Relaxed crystal structures

CaZrSe3 (P6/mmm), relaxed in r2SCAN:
{"group": "P6/mmm", "cell": {"a": 7.253, "c": 7.474}, "sites": [["Ca", "2c", "1/3", "2/3", 0], ["Zr", "2d", "1/3", "2/3", 0.5], ["Se", "6i", 0.5, 0, 0.2723]]}

CaZrSe3 (Pnma), relaxed in r2SCAN:
{"group": "Pnma", "cell": {"a": 8.828, "b": 3.879, "c": 14.626}, "sites": [["Ca", "4c", 0.4008, 0.25, 0.7982], ["Zr", "4c", 0.1934, 0.25, 0.0447], ["Se", "4c", 0.3238, 0.25, 0.2055], ["Se", "4c", 0.1595, 0.25, 0.4562], ["Se", "4c", -0.0043, 0.25, 0.8954]]}

CaZrSe3 (Pnma), relaxed in r2SCAN:
{"group": "Pnma", "cell": {"a": 7.377, "b": 10.053, "c": 6.821}, "sites": [["Ca", "4c", 0.1007, 0.25, 0.9619], ["Zr", "4b", 0, 0, 0.5], ["Se", "4c", 0.4673, 0.25, 0.1311], ["Se", "8d", 0.3132, 0.0647, 0.6778]]}

CaZrSe3 (R-3), relaxed in r2SCAN:
{"group": "R-3", "cell": {"a": 6.981, "c": 19.442}, "sites": [["Ca", "6c", 0, 0, 0.3537], ["Zr", "6c", 0, 0, 0.1592], ["Se", "18f", 0.3231, 0.0352, 0.2467]]}

CaZrSe3 (P21/m), relaxed in r2SCAN:
{"group": "P2_1/m", "cell": {"a": 8.64, "b": 3.945, "c": 63.387, "beta": 93.7}, "sites": [["Zr", "2e", 0.1366, 0.25, 0.019], ["Zr", "2e", 0.4099, 0.75, 0.0571], ["Zr", "2e", 0.6833, 0.25, 0.0952], ["Zr", "2e", 0.9564, 0.75, 0.1333], ["Zr", "2e", 0.2295, 0.25, 0.1714], ["Zr", "2e", 0.4993, 0.75, 0.21], ["Zr", "2e", 0.769, 0.25, 0.2485], ["Zr", "2e", 0.0418, 0.75, 0.2895], ["Se", "2e", 0.3492, 0.75, 0.015], ["Se", "2e", 0.924, 0.75, 0.0231], ["Se", "2e", 0.6225, 0.25, 0.0531], ["Se", "2e", 0.1973, 0.25, 0.0611], ["Se", "2e", 0.8959, 0.75, 0.0912], ["Se", "2e", 0.4706, 0.75, 0.0992], ["Se", "2e", 0.1692, 0.25, 0.1293], ["Se", "2e", 0.7438, 0.25, 0.1373], ["Se", "2e", 0.4424, 0.75, 0.1677], ["Se", "2e", 0.0164, 0.75, 0.1753], ["Se", "2e", 0.7141, 0.25, 0.2065], ["Se", "2e", 0.2864, 0.25, 0.2136], ["Se", "2e", 0.9841, 0.75, 0.2471], ["Se", "2e", 0.5544, 0.75, 0.2519], ["Se", "2e", 0.2426, 0.25, 0.2883], ["Se", "2e", 0.8121, 0.25, 0.2905], ["Se", "2e", 0.0461, 0.75, 0.3334], ["Se", "2e", 0.5482, 0.75, 0.3362], ["Ca", "2e", 0.7865, 0.25, 0.3358], ["Ca", "2e", 0.3084, 0.25, 0.3346], ["Ca", "2e", 0.0697, 0.75, 0.3824], ["Ca", "2e", 0.5684, 0.75, 0.3822], ["Se", "2e", 0.3162, 0.25, 0.3821], ["Se", "2e", 0.822, 0.25, 0.3825], ["Se", "2e", 0.0916, 0.75, 0.4294], ["Se", "2e", 0.5913, 0.75, 0.4294], ["Ca", "2e", 0.3413, 0.25, 0.4293], ["Ca", "2e", 0.8416, 0.25, 0.4294], ["Ca", "2e", 0.1139, 0.75, 0.4765], ["Ca", "2e", 0.6137, 0.75, 0.4765], ["Se", "2e", 0.3638, 0.25, 0.4764], ["Se", "2e", 0.8638, 0.25, 0.4765]]}

CaZrSe3 (P21/m), relaxed in r2SCAN:
{"group": "P2_1/m", "cell": {"a": 7.297, "b": 3.946, "c": 77.356, "beta": 96.5}, "sites": [["Zr", "2e", 0.1058, 0.25, 0.0198], ["Zr", "2e", 0.3173, 0.75, 0.0595], ["Zr", "2e", 0.5286, 0.25, 0.0992], ["Zr", "2e", 0.7397, 0.75, 0.1389], ["Zr", "2e", 0.9486, 0.25, 0.1787], ["Zr", "2e", 0.1588, 0.75, 0.2184], ["Zr", "2e", 0.3549, 0.25, 0.2585], ["Zr", "2e", 0.5776, 0.75, 0.2988], ["Se", "2e", 0.4358, 0.25, 0.0392], ["Se", "2e", 0.7758, 0.25, 0.0004], ["Se", "2e", 0.6472, 0.75, 0.0789], ["Se", "2e", 0.9874, 0.75, 0.0401], ["Se", "2e", 0.8584, 0.25, 0.1186], ["Se", "2e", 0.1988, 0.25, 0.0798], ["Se", "2e", 0.0686, 0.75, 0.1584], ["Se", "2e", 0.4099, 0.75, 0.1195], ["Se", "2e", 0.2779, 0.25, 0.1983], ["Se", "2e", 0.6198, 0.25, 0.1591], ["Se", "2e", 0.4829, 0.75, 0.2385], ["Se", "2e", 0.8291, 0.75, 0.1988], ["Se", "2e", 0.6856, 0.25, 0.2789], ["Se", "2e", 0.0324, 0.25, 0.2384], ["Se", "2e", 0.8879, 0.75, 0.3186], ["Se", "2e", 0.2417, 0.75, 0.2785], ["Se", "2e", 0.4194, 0.25, 0.3179], ["Ca", "2e", 0.7599, 0.25, 0.3417], ["Ca", "2e", 0.2505, 0.75, 0.3398], ["Se", "2e", 0.1161, 0.25, 0.3633], ["Se", "2e", 0.6078, 0.75, 0.3638], ["Ca", "2e", 0.4682, 0.25, 0.3864], ["Ca", "2e", -0.0316, 0.75, 0.3862], ["Se", "2e", 0.8254, 0.25, 0.409], ["Se", "2e", 0.3237, 0.75, 0.4091], ["Ca", "2e", 0.1808, 0.25, 0.4318], ["Ca", "2e", 0.681, 0.75, 0.4317], ["Se", "2e", 0.5375, 0.25, 0.4545], ["Se", "2e", 0.0371, 0.75, 0.4545], ["Ca", "2e", 0.8936, 0.25, 0.4773], ["Ca", "2e", 0.3937, 0.75, 0.4772], ["Se", "2e", 0.2501, 0.25, 0.5]]}

CaZrSe3 (Cmcm), relaxed in r2SCAN:
{"group": "Cmcm", "cell": {"a": 3.879, "b": 12.822, "c": 9.947}, "sites": [["Ca", "4c", 0, 0.255, 0.25], ["Zr", "4a", 0, 0, 0], ["Se", "4c", 0, 0.9231, 0.25], ["Se", "8f", 0, 0.6379, 0.438]]}

CaZrSe3 (P21/m), relaxed in r2SCAN:
{"group": "P2_1/m", "cell": {"a": 12.957, "b": 3.927, "c": 31.774, "beta": 91.26}, "sites": [["Zr", "2e", 0.1249, 0.25, 0.0002], ["Zr", "2e", 0.6251, 0.25, -0.0001], ["Se", "2e", 0.2962, 0.25, 0.049], ["Se", "2e", 0.5465, 0.75, 0.0488], ["Se", "2e", 0.7964, 0.25, 0.0487], ["Se", "2e", 0.0458, 0.75, 0.049], ["Se", "2e", 0.972, 0.25, 0.1547], ["Se", "2e", 0.2193, 0.75, 0.1535], ["Se", "2e", 0.4702, 0.25, 0.1506], ["Se", "2e", 0.7259, 0.75, 0.1514], ["Zr", "2e", 0.1443, 0.25, 0.2032], ["Zr", "2e", 0.3941, 0.75, 0.2], ["Zr", "2e", 0.6421, 0.25, 0.1988], ["Zr", "2e", 0.8926, 0.75, 0.2028], ["Se", "2e", 0.3177, 0.25, 0.2506], ["Se", "2e", 0.5651, 0.75, 0.2475], ["Se", "2e", 0.8101, 0.25, 0.2513], ["Se", "2e", 0.0646, 0.75, 0.2522], ["Ca", "2e", 0.0757, 0.25, 0.361], ["Ca", "2e", 0.4079, 0.25, 0.3607], ["Ca", "2e", 0.7438, 0.25, 0.3605], ["Se", "2e", 0.2421, 0.75, 0.3587], ["Se", "2e", 0.5757, 0.75, 0.359], ["Se", "2e", 0.9094, 0.75, 0.3591], ["Se", "2e", 0.0809, 0.25, 0.4535], ["Se", "2e", 0.4141, 0.25, 0.4533], ["Se", "2e", 0.7474, 0.25, 0.4533], ["Ca", "2e", 0.2474, 0.75, 0.4526], ["Ca", "2e", 0.5809, 0.75, 0.4527], ["Ca", "2e", 0.914, 0.75, 0.4525]]}

CaZrSe3 (P21/m), relaxed in r2SCAN:
{"group": "P2_1/m", "cell": {"a": 8.569, "b": 3.942, "c": 16.53, "beta": 91.24}, "sites": [["Zr", "2e", 0.1262, 0.25, 0.0753], ["Zr", "2e", 0.3826, 0.75, 0.2347], ["Se", "2e", 0.3432, 0.75, 0.0721], ["Se", "2e", 0.9068, 0.75, 0.0851], ["Se", "2e", 0.5855, 0.25, 0.2304], ["Se", "2e", 0.1504, 0.25, 0.2369], ["Se", "2e", 0.3721, 0.75, 0.4028], ["Se", "2e", 0.8679, 0.75, 0.4135], ["Ca", "2e", 0.1099, 0.25, 0.4113], ["Ca", "2e", 0.6305, 0.25, 0.4072]]}

CaZrSe3 (C2/m), relaxed in r2SCAN:
{"group": "C2/m", "cell": {"a": 17.59, "b": 3.946, "c": 8.489, "beta": 104.96}, "sites": [["Ca", "2a", 0, 0, 0], ["Ca", "2c", 0, 0, 0.5], ["Zr", "4i", 0.8287, 0.5, 0.179], ["Se", "4i", 0.8267, 0, 0.3838], ["Se", "4i", 0.8287, 0, 0.9433], ["Se", "4i", 0.9884, 0.5, 0.2426]]}

CaZrSe3 (C2/m), relaxed in r2SCAN:
{"group": "C2/m", "cell": {"a": 17.033, "b": 3.932, "c": 8.702, "beta": 104.82}, "sites": [["Se", "2a", 0, 0, 0], ["Se", "2c", 0, 0, 0.5], ["Ca", "4i", 0.0064, 0.5, 0.2775], ["Zr", "4i", 0.8283, 0, 0.9044], ["Se", "4i", 0.8197, 0.5, 0.7011], ["Se", "4i", 0.8315, 0.5, 0.1331]]}

CaZrSe3 (Pnma), relaxed in r2SCAN:
{"group": "Pnma", "cell": {"a": 8.497, "b": 3.943, "c": 16.88}, "sites": [["Ca", "4c", 0.8789, 0.75, 0.2545], ["Zr", "4c", 0.1393, 0.25, 0.0775], ["Se", "4c", 0.3455, 0.75, 0.0725], ["Se", "4c", 0.9047, 0.75, 0.0806], ["Se", "4c", 0.1276, 0.25, 0.2385]]}

CaZrSe3 (P2/m), relaxed in r2SCAN:
{"group": "P2/m", "cell": {"a": 8.512, "b": 3.943, "c": 66.857, "beta": 90.23}, "sites": [["Zr", "1a", 0, 0, 0], ["Zr", "2n", 0.2516, 0.5, 0.0371], ["Zr", "2m", 0.5009, 0, 0.0745], ["Zr", "2n", 0.7525, 0.5, 0.1115], ["Zr", "2m", 0.0111, 0, 0.1504], ["Zr", "2m", 0.4919, 0, 0.2379], ["Zr", "2m", 0.9945, 0, 0.3253], ["Zr", "2m", 0.4973, 0, 0.4127], ["Zr", "1c", 0, 0, 0.5], ["Ca", "2n", 0.2462, 0.5, 0.1937], ["Ca", "2n", 0.7472, 0.5, 0.195], ["Ca", "2n", 0.2405, 0.5, 0.2814], ["Ca", "2n", 0.7405, 0.5, 0.2819], ["Ca", "2n", 0.2472, 0.5, 0.3689], ["Ca", "2n", 0.7472, 0.5, 0.3691], ["Ca", "2n", 0.2479, 0.5, 0.4563], ["Ca", "2n", 0.7479, 0.5, 0.4564], ["Se", "2n", 0.2188, 0.5, 0.9971], ["Se", "2m", 0.4702, 0, 0.0344], ["Se", "2m", 0.0326, 0, 0.04], ["Se", "2n", 0.7207, 0.5, 0.0717], ["Se", "2n", 0.2825, 0.5, 0.0771], ["Se", "2m", 0.9709, 0, 0.1102], ["Se", "2m", 0.5326, 0, 0.1143], ["Se", "2n", 0.2168, 0.5, 0.1496], ["Se", "2n", 0.7754, 0.5, 0.1515], ["Se", "2m", 0.9952, 0, 0.1912], ["Se", "2m", 0.4964, 0, 0.1972], ["Se", "2n", 0.2711, 0.5, 0.2376], ["Se", "2n", 0.7135, 0.5, 0.2384], ["Se", "2m", 0.4905, 0, 0.2787], ["Se", "2m", 0.991, 0, 0.2846], ["Se", "2n", 0.2155, 0.5, 0.3251], ["Se", "2n", 0.7732, 0.5, 0.3255], ["Se", "2m", 0.9971, 0, 0.366], ["Se", "2m", 0.4971, 0, 0.3719], ["Se", "2n", 0.2762, 0.5, 0.4126], ["Se", "2n", 0.7185, 0.5, 0.4127], ["Se", "2m", 0.4979, 0, 0.4534], ["Se", "2m", -0.0019, 0, 0.4593], ["Se", "2n", 0.2212, 0.5, 0.4999]]}

CaZrSe3 (C2/m), relaxed in r2SCAN:
{"group": "C2/m", "cell": {"a": 35.77, "b": 7.941, "c": 8.391, "beta": 106.23}, "sites": [["Ca", "2a", 0, 0, 0], ["Ca", "2b", 0, 0.5, 0], ["Ca", "2c", 0, 0, 0.5], ["Ca", "2d", 0, 0.5, 0.5], ["Ca", "4i", 0.1676, 0, 0.1768], ["Ca", "4i", 0.1666, 0.5, 0.6765], ["Zr", "8j", 0.0856, 0.2562, 0.3399], ["Zr", "4i", 0.1672, 0, 0.6786], ["Zr", "4e", 0.25, 0.25, 0], ["Se", "8j", 0.0063, 0.2481, 0.2585], ["Se", "4i", 0.0876, 0, 0.5778], ["Se", "4i", 0.0839, 0.5, 0.5659], ["Se", "4i", 0.084, 0, 0.1214], ["Se", "4i", 0.0865, 0.5, 0.1268], ["Se", "8j", 0.1642, 0.235, 0.4421], ["Se", "8j", 0.1711, 0.2384, 0.915], ["Se", "4i", 0.2467, 0, 0.772], ["Se", "4i", 0.2492, 0.5, 0.7772]]}

CaZrSe3 (P2/m), relaxed in r2SCAN+rVV10:
{"group": "P2/m", "cell": {"a": 8.471, "b": 3.926, "c": 65.467, "beta": 89.37}, "sites": [["Zr", "1a", 0, 0, 0], ["Zr", "2n", 0.2617, 0.5, 0.0357], ["Zr", "2m", 0.5215, 0, 0.0717], ["Zr", "2n", 0.7842, 0.5, 0.1072], ["Zr", "2m", 0.0503, 0, 0.1453], ["Zr", "2m", 0.5231, 0, 0.2342], ["Zr", "2m", 1.0151, 0, 0.3228], ["Zr", "2m", 0.5077, 0, 0.4114], ["Zr", "1c", 0, 0, 0.5], ["Ca", "2n", 0.2912, 0.5, 0.1884], ["Ca", "2n", 0.792, 0.5, 0.1916], ["Ca", "2n", 0.2617, 0.5, 0.2777], ["Ca", "2n", 0.7614, 0.5, 0.2793], ["Ca", "2n", 0.2654, 0.5, 0.3667], ["Ca", "2n", 0.7654, 0.5, 0.3675], ["Ca", "2n", 0.2512, 0.5, 0.4554], ["Ca", "2n", 0.7512, 0.5, 0.456], ["Se", "2n", 0.2179, 0.5, 0.9952], ["Se", "2m", 0.4794, 0, 0.0311], ["Se", "2m", 0.0436, 0, 0.0405], ["Se", "2n", 0.7408, 0.5, 0.067], ["Se", "2n", 0.3039, 0.5, 0.0762], ["Se", "2m", 1.0032, 0, 0.1046], ["Se", "2m", 0.5645, 0, 0.1119], ["Se", "2n", 0.2578, 0.5, 0.1436], ["Se", "2n", 0.8144, 0.5, 0.1476], ["Se", "2m", 1.04, 0, 0.187], ["Se", "2m", 0.5399, 0, 0.1927], ["Se", "2n", 0.3012, 0.5, 0.2333], ["Se", "2n", 0.7464, 0.5, 0.2352], ["Se", "2m", 0.5122, 0, 0.2757], ["Se", "2m", 1.0123, 0, 0.2813], ["Se", "2n", 0.2376, 0.5, 0.3223], ["Se", "2n", 0.7919, 0.5, 0.3233], ["Se", "2m", 1.0154, 0, 0.3643], ["Se", "2m", 0.5147, 0, 0.3699], ["Se", "2n", 0.285, 0.5, 0.4111], ["Se", "2n", 0.7306, 0.5, 0.4117], ["Se", "2m", 0.5016, 0, 0.4529], ["Se", "2m", 1.0012, 0, 0.4585], ["Se", "2n", 0.2228, 0.5, 0.4998]]}

CaZrSe3 (Cmcm), relaxed in r2SCAN+rVV10:
{"group": "Cmcm", "cell": {"a": 3.863, "b": 12.735, "c": 9.911}, "sites": [["Ca", "4c", 0, 0.2546, 0.25], ["Zr", "4a", 0, 0, 0], ["Se", "4c", 0, 0.9235, 0.25], ["Se", "8f", 0, 0.6388, 0.438]]}

CaZrSe3 (P21/m), relaxed in r2SCAN:
{"group": "P2_1/m", "cell": {"a": 7.452, "b": 3.957, "c": 9.569, "beta": 93.99}, "sites": [["Zr", "2e", 0.1012, 0.75, 0.165], ["Ca", "2e", 0.2577, 0.25, 0.5214], ["Se", "2e", 0.3879, 0.75, 0.3323], ["Se", "2e", 0.7849, 0.75, -0.0068], ["Se", "2e", 0.9373, 0.25, 0.3166]]}

CaZrSe3 (P2/m), relaxed in r2SCAN:
{"group": "P2/m", "cell": {"a": 8.48, "b": 3.947, "c": 17.369, "beta": 103.38}, "sites": [["Ca", "2m", 0.1617, 0, 0.3306], ["Ca", "2m", 0.3403, 0, 0.6761], ["Zr", "1a", 0, 0, 0], ["Zr", "1h", 0.5, 0.5, 0.5], ["Zr", "2n", 0.1872, 0.5, 0.8473], ["Se", "2m", 0.0523, 0, 0.1574], ["Se", "2m", 0.2794, 0, 0.5025], ["Se", "2m", 0.3946, 0, 0.8501], ["Se", "2n", 0.0936, 0.5, 0.6857], ["Se", "2n", 0.2223, 0.5, 0.0053], ["Se", "2n", 0.4165, 0.5, 0.339]]}
